Relaxed structures from a DFT study of a Si dangling bond (backed by three Si) near the interface of Al2O3 on Si(001)

They can include metastable forms and reference structures, such as a clean host or a free molecule. Learned potentials proposed many of the starting structures, and made any amorphous part.

A reaction's end (Al54H6NO93Si104, net moment 1 μB), relaxed in r2SCAN:
258
Lattice="10.8885 0 0 0 10.8885 0 0.0498 0.3116 31.9149" pbc="T T T"
O 1.459 4.25 0.015
O 4.038 7.09 0.101
Si 8.371 2.579 0.55
Si 0.245 5.3 0.519
Si 5.11 5.92 0.533
Si 6.006 10.433 0.488
Si 7.736 8.764 0.632
Si 10.698 0.436 0.683
Si 2.567 3.194 0.689
Si 3.047 8.253 0.71
Si 6.866 1.338 1.839
Si 1.386 6.963 1.804
Si 6.807 6.975 1.837
Si 9.57 4.169 1.867
Si 9.492 9.694 1.881
Si 1.434 1.553 1.95
Si 4.105 4.343 1.982
Si 4.314 9.681 1.994
Si 2.844 0.158 3.227
Si 5.514 2.84 3.151
Si 8.208 5.592 3.158
Si 0.034 8.314 3.171
Si 8.206 0.136 3.346
Si 0.009 2.859 3.316
Si 2.708 5.662 3.311
Si 5.543 8.271 3.369
Si 6.858 4.218 4.539
Si 1.419 9.677 4.544
Si 4.155 1.539 4.598
Si 1.382 4.249 4.643
Si 9.558 6.958 4.562
Si 9.566 1.504 4.676
Si 4.106 6.962 4.671
Si 6.88 9.643 4.707
Si 5.492 5.562 5.945
Si 0.073 0.129 5.956
Si 5.489 0.16 5.99
Si 2.769 2.875 5.967
Si 8.194 2.893 5.976
Si 0.02 5.614 5.974
Si 2.748 8.341 5.978
Si 8.245 8.284 6.015
Si 1.409 1.498 7.333
Si 4.133 4.228 7.322
Si 9.556 4.247 7.342
Si 6.844 6.92 7.336
Si 1.398 6.971 7.338
Si 4.11 9.685 7.345
Si 9.612 9.674 7.335
Si 6.851 1.523 7.351
Si 2.751 0.14 8.713
Si 8.241 0.149 8.685
Si 0.029 2.861 8.686
Si 5.478 2.884 8.695
Si 2.776 5.595 8.676
Si 8.204 5.588 8.717
Si 0.057 8.332 8.709
Si 5.48 8.303 8.685
Si 4.12 1.513 10.033
Si 1.401 4.233 10.022
Si 9.564 6.991 10.044
Si 6.873 9.665 10.025
Si 9.568 1.508 10.095
Si 6.844 4.224 10.074
Si 4.131 6.937 10.07
Si 1.394 9.674 10.103
Si 5.528 0.172 11.341
Si 2.74 2.852 11.376
Si 0.038 5.619 11.351
Si 5.528 5.606 11.446
Si 2.755 8.282 11.429
Si 8.208 8.321 11.435
Si 0.031 0.145 11.479
Si 8.168 2.853 11.452
Si 4.149 4.173 12.7
Si 9.528 4.317 12.697
Si 4.206 9.674 12.65
Si 1.405 1.533 12.808
Si 6.807 1.47 12.84
Si 1.369 6.91 12.788
Si 6.9 6.961 12.853
Si 9.515 9.684 12.851
Si 10.855 2.978 14.017
Si 2.804 5.501 14.024
Si 2.89 11.01 14.002
Si 5.525 8.409 14.092
Si 5.422 2.84 14.172
Si 8.257 5.574 14.226
Si 10.867 8.263 14.153
Si 8.135 0.148 14.275
Si 4.142 6.967 15.257
Si 1.492 9.665 15.262
Si 9.473 1.728 15.447
Si 1.429 4.17 15.397
Si 6.808 4.182 15.523
Si 4.072 1.453 15.575
Si 9.573 6.943 15.698
Si 6.747 9.662 15.725
Si 0.427 0.585 16.212
Si 2.112 2.23 16.576
Si 5.646 5.862 16.63
Si 2.67 8.151 16.589
Si 0.512 5.826 16.744
Si 7.933 2.732 17.026
Si 5.584 0.415 17.084
Si 7.897 8.047 17.054
O 1.549 7.057 17.166
H 9.902 9.783 17.171
O 6.804 6.838 17.348
O 6.967 1.365 17.518
N 10.437 10.548 17.575
H 4.825 5.305 17.726
O 3.546 8.768 17.797
H 9.777 0.215 18.136
O 0.428 5.075 18.21
O 2.232 2.364 18.25
H 0.259 10.14 18.251
O 8.431 8.717 18.441
O 8.269 3.332 18.472
O 5.205 0.355 18.747
Al 1.059 3.643 19.212
Al 1.695 0.923 19.326
O 1.424 10.099 19.283
Al 6.997 0.882 19.402
Al 3.749 8.267 19.432
O 8.763 0.59 19.61
O 0.32 2.037 19.61
O 2.51 4.686 19.581
O 5.441 7.637 19.569
Al 1.168 6.058 19.735
O 5.446 4.696 19.816
O 7.934 5.619 19.861
Al 6.27 6.172 19.98
O 2.244 7.508 19.99
Al 8.59 9.589 19.997
Al 7.614 3.779 20.135
O 10.699 7.214 20.11
O 6.577 2.283 20.33
Al 0.863 8.781 20.391
O 6.879 10.169 20.386
Al 4.482 11.071 20.444
O 2.936 1.032 20.551
Al 9.834 1.608 20.621
Al 3.92 4.431 20.556
O 0.291 4.672 20.57
Al 9.131 6.624 20.71
O 4.27 9.378 20.722
O 10.158 9.624 20.803
Al 6.004 8.667 21.019
O 8.086 8.1 21.114
O 9.068 3.131 21.15
O 4.157 3.05 21.627
O 6.089 6.66 21.748
O 5.217 0.735 21.966
O 10.646 0.935 22.016
O 3.413 5.505 21.982
Al 2.867 1.904 22.097
Al 5.862 2.505 22.078
O 6.938 4.064 22.053
Al 10.45 4.439 22.141
O 1.383 9.231 22.115
O 9.094 5.687 22.238
O 1.554 3.101 22.37
Al 10.632 10.046 22.52
Al 4.652 6.472 22.74
O 6.224 9.133 22.773
O 7.381 1.669 22.91
Al 8.221 8.441 22.917
Al 6.678 10.929 22.915
Al 8.341 3.119 22.967
Al 2.19 4.641 22.96
O 0.734 5.603 23.052
Al 7.235 5.57 23.103
O 10.011 8.301 23.183
O 8.374 10.221 23.236
O 2.2 0.883 23.349
O 3.986 7.967 23.267
O 10.088 3.165 23.429
Al 2.439 8.787 23.415
Al 0.449 1.805 23.506
O 5.306 2.732 23.971
O 5.499 5.567 23.961
Al 10.921 6.988 23.952
O 7.662 7.138 23.966
O 10.746 10.844 24.232
O 7.967 4.342 24.308
Al 4.994 9.179 24.294
O 3.01 4.126 24.41
O 5.76 10.83 24.522
O 1.475 7.853 24.572
Al 4.765 4.211 24.706
O 3.222 9.762 24.738
Al 9.136 10.505 24.837
Al 2.175 0.459 25.108
Al 5.1 1.429 25.103
O 1.062 2.066 25.292
O 10.257 6.159 25.356
Al 8.88 5.058 25.597
O 3.471 1.589 25.719
Al 7.407 7.676 25.659
O 5.716 8.277 25.653
O 8.547 9.061 25.684
Al 2.324 3.184 25.856
O 8.57 0.627 26.186
Al 2.013 8.446 26.199
O 7.723 6.088 26.446
O 1.442 10.231 26.431
O 4.493 4.352 26.481
O 1.855 4.934 26.512
O 5.897 2.038 26.569
O 9.884 4.221 26.812
O 3.477 7.441 26.764
Al 0.292 5.746 26.913
Al 3.385 5.707 27.065
Al 7.371 1.383 27.186
O 0.81 7.525 27.176
Al 5.187 8.108 27.421
Al 8.233 9.758 27.358
O 2.729 2.913 27.745
Al 4.73 2.872 27.677
O 7.27 8.285 27.67
Al 0.416 10.862 27.747
O 9.943 9.722 27.945
Al 9.688 2.982 28.003
O 7.976 2.656 28.188
Al 7.626 6.585 28.174
O 7.059 10.89 28.209
O 10.622 1.518 28.341
O 5.667 6.549 28.27
O 4.692 9.432 28.372
O 9.454 6.877 28.513
Al 10.65 8.133 28.476
O 0.536 5.225 28.677
O 4.434 1.359 28.763
O 3.322 5.286 28.849
Al 2.705 1.544 28.947
Al 1.918 4.195 28.923
O 1.808 10.939 28.928
O 5.607 3.784 28.953
Al 5.459 10.76 29.117
O 7.972 5.227 29.299
Al 5.008 5.407 29.421
Al 7.286 3.643 29.537
Al 9.828 5.41 29.618
O 9.926 3.52 29.688
O 1.653 2.681 29.91
O 0.572 8.585 29.875
Al 10.852 2.07 30.193
Al 1.411 9.941 30.375
O 5.71 10.927 30.832
O 0.398 0.422 31.031
O 5.536 5.552 31.036
O 7.542 3.158 31.153
O 10.308 6.028 31.159
H 8.204 8.7 31.161
H 3.441 2.887 31.526
O 2.638 9.613 31.489
O 9.79 1.982 31.879

A reaction's end (Al54H6NO93Si104, net moment 1 μB), relaxed in r2SCAN:
258
Lattice="10.8885 0 0 0 10.8885 0 0.0498 0.3116 31.9149" pbc="T T T"
O 1.461 4.247 0.02
O 4.051 7.099 0.094
Si 8.376 2.578 0.541
Si 0.245 5.294 0.514
Si 5.119 5.923 0.521
Si 6.017 10.431 0.484
Si 7.75 8.766 0.625
Si 10.705 0.44 0.674
Si 2.575 3.192 0.675
Si 3.056 8.258 0.698
Si 6.877 1.338 1.832
Si 1.395 6.964 1.786
Si 6.821 6.976 1.824
Si 1.446 1.554 1.941
Si 9.578 4.165 1.864
Si 9.506 9.697 1.872
Si 4.117 4.342 1.966
Si 4.324 9.681 1.987
Si 5.531 2.845 3.137
Si 8.223 5.596 3.148
Si 2.859 0.163 3.219
Si 0.052 8.317 3.156
Si 8.222 0.141 3.336
Si 0.025 2.859 3.308
Si 2.722 5.666 3.292
Si 5.56 8.273 3.358
Si 6.875 4.222 4.528
Si 9.579 6.963 4.547
Si 1.436 9.678 4.533
Si 4.175 1.545 4.583
Si 1.402 4.256 4.626
Si 9.584 1.504 4.668
Si 4.123 6.963 4.655
Si 6.899 9.648 4.693
Si 0.091 0.128 5.945
Si 2.794 2.887 5.947
Si 5.512 5.567 5.931
Si 5.512 0.168 5.975
Si 8.215 2.898 5.963
Si 0.044 5.622 5.958
Si 2.77 8.345 5.963
Si 8.269 8.292 5.996
Si 1.436 1.506 7.301
Si 6.876 1.527 7.34
Si 4.158 4.235 7.311
Si 9.584 4.253 7.324
Si 6.87 6.93 7.312
Si 1.422 6.976 7.326
Si 4.136 9.692 7.326
Si 9.631 9.672 7.33
Si 2.776 0.154 8.682
Si 8.264 0.154 8.678
Si 0.063 2.864 8.658
Si 5.508 2.894 8.684
Si 2.805 5.604 8.664
Si 8.234 5.604 8.691
Si 0.082 8.332 8.703
Si 5.514 8.315 8.664
Si 4.144 1.517 10.009
Si 1.432 4.23 10
Si 6.884 4.243 10.049
Si 4.169 6.955 10.047
Si 9.591 6.985 10.041
Si 6.895 9.672 10.024
Si 9.608 1.514 10.07
Si 1.423 9.697 10.075
Si 5.536 0.179 11.337
Si 0.063 5.592 11.341
Si 2.778 2.859 11.36
Si 8.219 2.872 11.415
Si 5.572 5.625 11.422
Si 2.797 8.319 11.391
Si 8.244 8.334 11.432
Si 0.063 0.155 11.472
Si 4.201 4.183 12.666
Si 9.579 4.279 12.721
Si 1.41 6.932 12.706
Si 4.207 9.704 12.673
Si 1.447 1.542 12.801
Si 6.851 1.5 12.78
Si 6.936 6.975 12.847
Si 9.552 9.697 12.854
Si 2.87 5.565 13.939
Si 2.907 0.166 14.065
Si 5.513 2.887 14.138
Si 0.037 2.955 14.082
Si 0.044 8.246 14.116
Si 5.561 8.439 14.094
Si 8.151 0.2 14.246
Si 8.309 5.577 14.224
Si 4.193 6.966 15.237
Si 1.497 4.294 15.325
Si 1.525 9.652 15.288
Si 9.523 1.712 15.511
Si 6.861 4.212 15.547
Si 4.196 1.502 15.553
Si 9.62 6.957 15.678
Si 6.796 9.7 15.71
H 9.628 9.747 16.219
Si 10.698 10.791 16.307
Si 2.352 2.49 16.478
Si 2.715 8.115 16.587
Si 5.71 5.915 16.655
Si 0.535 5.835 16.759
Si 7.989 8.113 17.039
Si 5.63 0.43 17.103
Si 7.965 2.74 17.067
O 1.579 7.052 17.18
O 6.851 6.931 17.32
O 7.008 1.369 17.537
O 3.647 8.701 17.748
H 4.906 5.366 17.763
O 1.974 2.246 18.059
N 0.047 10.885 18.053
O 0.444 5.023 18.182
H 0.066 9.911 18.342
O 8.531 8.757 18.422
H 10.068 0.378 18.454
O 8.289 3.357 18.501
O 5.195 0.386 18.736
Al 1.515 0.68 19.202
Al 1.021 3.551 19.224
Al 7.01 0.879 19.443
O 1.878 9.786 19.446
Al 3.498 8.485 19.472
O 2.485 4.545 19.576
O 8.776 0.613 19.665
Al 1.158 5.974 19.748
O 5.325 7.667 19.654
O 0.364 1.999 19.78
O 5.423 4.709 19.835
O 7.882 5.639 19.861
Al 6.21 6.216 20.016
Al 8.641 9.584 19.997
O 10.694 7.162 20.11
O 2.256 7.356 20.079
Al 7.575 3.808 20.163
O 6.558 2.3 20.321
O 6.911 10.153 20.335
Al 4.389 0.284 20.415
O 2.827 1.101 20.419
O 0.241 4.635 20.548
Al 0.903 8.651 20.466
Al 3.9 4.407 20.563
Al 9.815 1.627 20.697
Al 9.114 6.601 20.712
O 4.24 9.488 20.748
O 10.264 9.646 20.746
Al 5.911 8.769 20.965
O 8.15 8.111 21.103
O 9.042 3.149 21.185
O 4.1 3.008 21.623
O 6.128 6.606 21.794
O 5.228 0.738 21.919
Al 2.719 1.923 21.997
O 3.41 5.472 21.993
O 10.553 0.915 22.106
Al 5.827 2.498 22.084
O 6.902 4.051 22.065
Al 10.443 4.413 22.146
O 9.08 5.669 22.243
O 1.372 9.163 22.173
O 1.465 3.142 22.38
Al 10.644 10.018 22.537
Al 4.657 6.451 22.73
O 6.212 9.134 22.734
O 7.364 1.665 22.912
Al 8.192 8.432 22.894
Al 6.669 10.93 22.905
Al 8.306 3.127 22.986
Al 2.171 4.648 22.977
O 0.721 5.617 23.036
Al 7.206 5.576 23.097
O 9.993 8.299 23.179
O 2.137 0.912 23.306
O 3.992 7.942 23.266
O 8.356 10.206 23.251
Al 2.442 8.732 23.448
Al 0.399 1.809 23.543
O 10.049 3.171 23.473
O 5.288 2.729 23.968
O 5.473 5.569 23.989
Al 10.902 6.986 23.951
O 7.651 7.142 23.969
O 7.926 4.348 24.319
Al 4.988 9.174 24.273
O 10.765 10.783 24.277
O 2.982 4.118 24.427
O 5.745 10.823 24.501
O 1.47 7.815 24.608
Al 4.745 4.202 24.707
O 3.216 9.775 24.693
Al 9.134 10.471 24.844
Al 2.137 0.428 25.064
Al 5.068 1.414 25.082
O 1.026 2.044 25.309
O 10.25 6.146 25.355
Al 8.862 5.057 25.592
O 3.435 1.563 25.681
Al 7.391 7.672 25.655
O 5.704 8.287 25.652
O 8.547 9.039 25.708
Al 2.312 3.145 25.851
O 8.561 0.608 26.183
Al 1.983 8.416 26.233
O 1.449 10.2 26.437
O 4.491 4.336 26.486
O 7.719 6.093 26.453
O 5.866 2.006 26.56
O 1.846 4.902 26.555
O 9.865 4.216 26.81
O 3.462 7.431 26.771
Al 0.275 5.728 26.914
Al 3.39 5.693 27.064
Al 7.35 1.364 27.168
O 0.784 7.503 27.203
Al 5.181 8.106 27.423
Al 8.226 9.744 27.371
O 2.733 2.88 27.728
Al 4.724 2.857 27.678
O 7.242 8.282 27.688
Al 0.41 10.852 27.733
Al 9.668 2.967 27.989
O 9.937 9.715 27.963
O 7.956 2.64 28.171
Al 7.608 6.581 28.178
O 7.048 10.882 28.21
O 10.616 1.511 28.327
O 5.648 6.533 28.262
O 4.676 9.419 28.387
O 9.422 6.885 28.55
Al 10.632 8.123 28.504
O 0.507 5.214 28.681
O 4.428 1.345 28.773
O 3.313 5.268 28.847
Al 2.699 1.532 28.944
Al 1.901 4.185 28.865
O 1.796 10.93 28.925
O 5.597 3.766 28.956
Al 5.452 10.748 29.117
O 7.954 5.211 29.293
Al 4.999 5.389 29.416
Al 7.28 3.624 29.528
Al 9.805 5.397 29.618
O 9.899 3.502 29.678
O 1.643 2.684 29.888
O 0.566 8.571 29.901
Al 10.849 2.066 30.172
Al 1.408 9.936 30.371
O 5.717 10.921 30.832
O 0.399 0.423 31.025
O 5.536 5.55 31.028
O 7.537 3.152 31.151
O 10.292 6.008 31.163
H 8.22 8.705 31.154
H 3.441 2.885 31.508
O 2.643 9.623 31.485
O 9.794 1.984 31.877

A reaction's end (Al54H6NO93Si104, net moment 1 μB), relaxed in r2SCAN:
258
Lattice="10.8885 0 0 0 10.8885 0 0.0498 0.3116 31.9149" pbc="T T T"
O 1.46 4.247 0.015
O 4.038 7.087 0.1
Si 8.372 2.577 0.55
Si 0.245 5.297 0.519
Si 5.11 5.917 0.533
Si 6.006 10.43 0.488
Si 7.736 8.762 0.632
Si 10.698 0.433 0.683
Si 2.567 3.191 0.688
Si 3.048 8.25 0.71
Si 6.866 1.335 1.839
Si 1.386 6.961 1.804
Si 6.808 6.973 1.836
Si 9.571 4.166 1.867
Si 9.492 9.692 1.881
Si 1.434 1.551 1.95
Si 4.106 4.34 1.982
Si 4.314 9.678 1.993
Si 2.845 0.156 3.227
Si 5.515 2.837 3.15
Si 8.209 5.589 3.157
Si 0.035 8.311 3.171
Si 8.206 0.134 3.346
Si 0.01 2.856 3.316
Si 2.708 5.659 3.311
Si 5.544 8.268 3.369
Si 6.858 4.216 4.539
Si 1.419 9.674 4.544
Si 4.155 1.536 4.598
Si 1.383 4.247 4.643
Si 9.558 6.956 4.561
Si 9.567 1.502 4.676
Si 4.107 6.96 4.67
Si 6.881 9.64 4.707
Si 5.492 5.559 5.944
Si 0.074 0.127 5.956
Si 5.489 0.157 5.99
Si 2.769 2.873 5.967
Si 8.194 2.89 5.975
Si 0.02 5.612 5.973
Si 2.749 8.339 5.977
Si 8.246 8.281 6.014
Si 1.41 1.496 7.333
Si 4.134 4.226 7.322
Si 9.557 4.244 7.341
Si 6.845 6.918 7.336
Si 1.399 6.969 7.338
Si 4.111 9.683 7.345
Si 9.613 9.671 7.335
Si 6.852 1.52 7.351
Si 2.752 0.138 8.713
Si 8.242 0.146 8.684
Si 0.03 2.858 8.686
Si 5.479 2.882 8.695
Si 2.777 5.592 8.675
Si 8.204 5.586 8.717
Si 0.057 8.33 8.708
Si 5.481 8.3 8.685
Si 4.12 1.51 10.032
Si 1.401 4.23 10.021
Si 9.564 6.988 10.043
Si 6.874 9.662 10.024
Si 9.569 1.506 10.094
Si 6.845 4.222 10.074
Si 4.131 6.934 10.069
Si 1.395 9.671 10.103
Si 5.529 0.169 11.341
Si 2.741 2.85 11.375
Si 0.039 5.616 11.35
Si 5.529 5.604 11.445
Si 2.756 8.279 11.429
Si 8.209 8.319 11.435
Si 0.031 0.142 11.479
Si 8.168 2.851 11.452
Si 4.207 9.671 12.649
Si 4.15 4.171 12.699
Si 9.529 4.315 12.696
Si 1.405 1.53 12.807
Si 6.807 1.467 12.839
Si 1.369 6.907 12.788
Si 6.901 6.959 12.852
Si 9.516 9.681 12.85
Si 10.856 2.975 14.017
Si 2.805 5.498 14.024
Si 2.891 11.008 14.001
Si 5.526 8.407 14.092
Si 5.423 2.838 14.171
Si 8.258 5.572 14.225
Si 10.867 8.261 14.152
Si 8.135 0.145 14.275
Si 4.143 6.964 15.257
Si 1.494 9.662 15.261
Si 9.474 1.725 15.447
Si 1.43 4.168 15.396
Si 6.809 4.179 15.522
Si 4.073 1.45 15.574
Si 9.574 6.941 15.697
Si 6.748 9.66 15.724
Si 0.429 0.582 16.211
Si 2.113 2.228 16.576
Si 5.647 5.858 16.629
Si 2.671 8.149 16.588
Si 0.513 5.824 16.743
Si 7.935 2.729 17.025
Si 5.585 0.413 17.083
Si 7.898 8.045 17.053
O 1.55 7.055 17.164
H 9.904 9.779 17.169
O 6.804 6.835 17.347
O 6.968 1.363 17.517
N 10.439 10.543 17.573
H 4.828 5.299 17.724
O 3.547 8.765 17.796
H 9.779 0.21 18.134
O 2.232 2.363 18.25
O 0.428 5.073 18.209
H 0.261 10.137 18.251
O 8.431 8.714 18.44
O 8.271 3.33 18.471
O 5.205 0.353 18.747
Al 1.059 3.641 19.211
Al 1.695 0.921 19.324
O 1.424 10.097 19.283
Al 6.997 0.88 19.401
Al 3.749 8.264 19.431
O 8.764 0.587 19.609
O 0.32 2.034 19.608
O 2.509 4.684 19.581
O 5.441 7.634 19.569
Al 1.168 6.056 19.734
O 5.445 4.694 19.816
O 7.934 5.616 19.86
Al 6.27 6.169 19.979
O 2.244 7.506 19.989
Al 8.59 9.587 19.997
Al 7.615 3.776 20.134
O 10.699 7.212 20.109
O 6.577 2.281 20.329
Al 0.864 8.779 20.39
O 6.88 10.166 20.385
Al 4.482 11.068 20.443
O 2.936 1.029 20.55
Al 9.834 1.605 20.62
Al 3.92 4.429 20.556
O 0.29 4.67 20.569
Al 9.131 6.621 20.71
O 4.271 9.376 20.721
O 10.158 9.622 20.802
Al 6.005 8.665 21.018
O 9.068 3.128 21.15
O 8.086 8.097 21.114
O 4.157 3.048 21.627
O 6.089 6.657 21.747
O 5.217 0.733 21.965
O 10.646 0.933 22.016
O 3.413 5.502 21.982
Al 2.866 1.902 22.096
Al 5.863 2.502 22.077
O 6.938 4.061 22.052
Al 10.451 4.437 22.141
O 1.383 9.229 22.115
O 9.095 5.684 22.237
O 1.554 3.099 22.369
Al 10.632 10.043 22.519
Al 4.653 6.47 22.74
O 6.225 9.131 22.773
O 7.381 1.666 22.91
Al 8.221 8.439 22.916
Al 6.679 10.927 22.915
Al 8.341 3.116 22.966
Al 2.19 4.639 22.96
O 0.735 5.601 23.051
Al 7.235 5.568 23.102
O 10.011 8.299 23.182
O 8.374 10.219 23.235
O 2.2 0.881 23.349
O 3.986 7.965 23.267
O 10.088 3.163 23.429
Al 2.439 8.784 23.415
Al 0.449 1.802 23.505
O 5.306 2.73 23.97
O 5.499 5.565 23.96
Al 10.921 6.986 23.952
O 7.662 7.136 23.965
O 10.746 10.841 24.231
O 7.967 4.339 24.308
Al 4.994 9.177 24.293
O 3.01 4.123 24.41
O 5.76 10.827 24.521
O 1.475 7.85 24.572
Al 4.765 4.208 24.706
O 3.223 9.761 24.736
Al 9.136 10.503 24.837
Al 2.175 0.456 25.108
Al 5.1 1.426 25.103
O 1.062 2.064 25.292
O 10.257 6.156 25.356
Al 8.88 5.056 25.597
O 3.471 1.587 25.718
Al 7.406 7.673 25.659
O 5.716 8.275 25.652
O 8.547 9.059 25.683
Al 2.324 3.181 25.856
O 8.57 0.624 26.185
Al 2.012 8.443 26.2
O 7.723 6.085 26.446
O 1.442 10.228 26.431
O 4.494 4.349 26.481
O 1.856 4.931 26.512
O 5.897 2.035 26.568
O 9.884 4.219 26.812
O 3.477 7.438 26.764
Al 0.292 5.743 26.913
Al 3.385 5.704 27.065
Al 7.371 1.38 27.186
O 0.809 7.522 27.176
Al 5.187 8.105 27.421
Al 8.233 9.755 27.358
O 2.73 2.91 27.745
Al 4.73 2.869 27.677
O 7.27 8.282 27.669
Al 0.416 10.86 27.746
O 9.943 9.719 27.945
Al 9.688 2.98 28.003
O 7.976 2.653 28.188
Al 7.625 6.582 28.173
O 7.059 10.887 28.209
O 10.623 1.516 28.34
O 5.667 6.546 28.27
O 4.692 9.43 28.372
O 9.453 6.874 28.513
Al 10.649 8.13 28.476
O 0.536 5.222 28.677
O 4.434 1.356 28.763
O 3.322 5.283 28.849
Al 2.705 1.541 28.947
Al 1.917 4.192 28.923
O 1.808 10.936 28.928
O 5.607 3.781 28.953
Al 5.459 10.757 29.117
O 7.972 5.224 29.299
Al 5.008 5.404 29.421
Al 7.286 3.64 29.537
Al 9.827 5.407 29.618
O 9.926 3.517 29.688
O 1.653 2.678 29.91
O 0.571 8.583 29.876
Al 10.852 2.067 30.193
Al 1.411 9.938 30.375
O 5.71 10.924 30.832
O 0.398 0.419 31.031
O 5.536 5.549 31.036
O 7.543 3.155 31.153
O 10.308 6.025 31.159
H 8.204 8.696 31.161
H 3.442 2.885 31.526
O 2.638 9.61 31.489
O 9.79 1.979 31.879
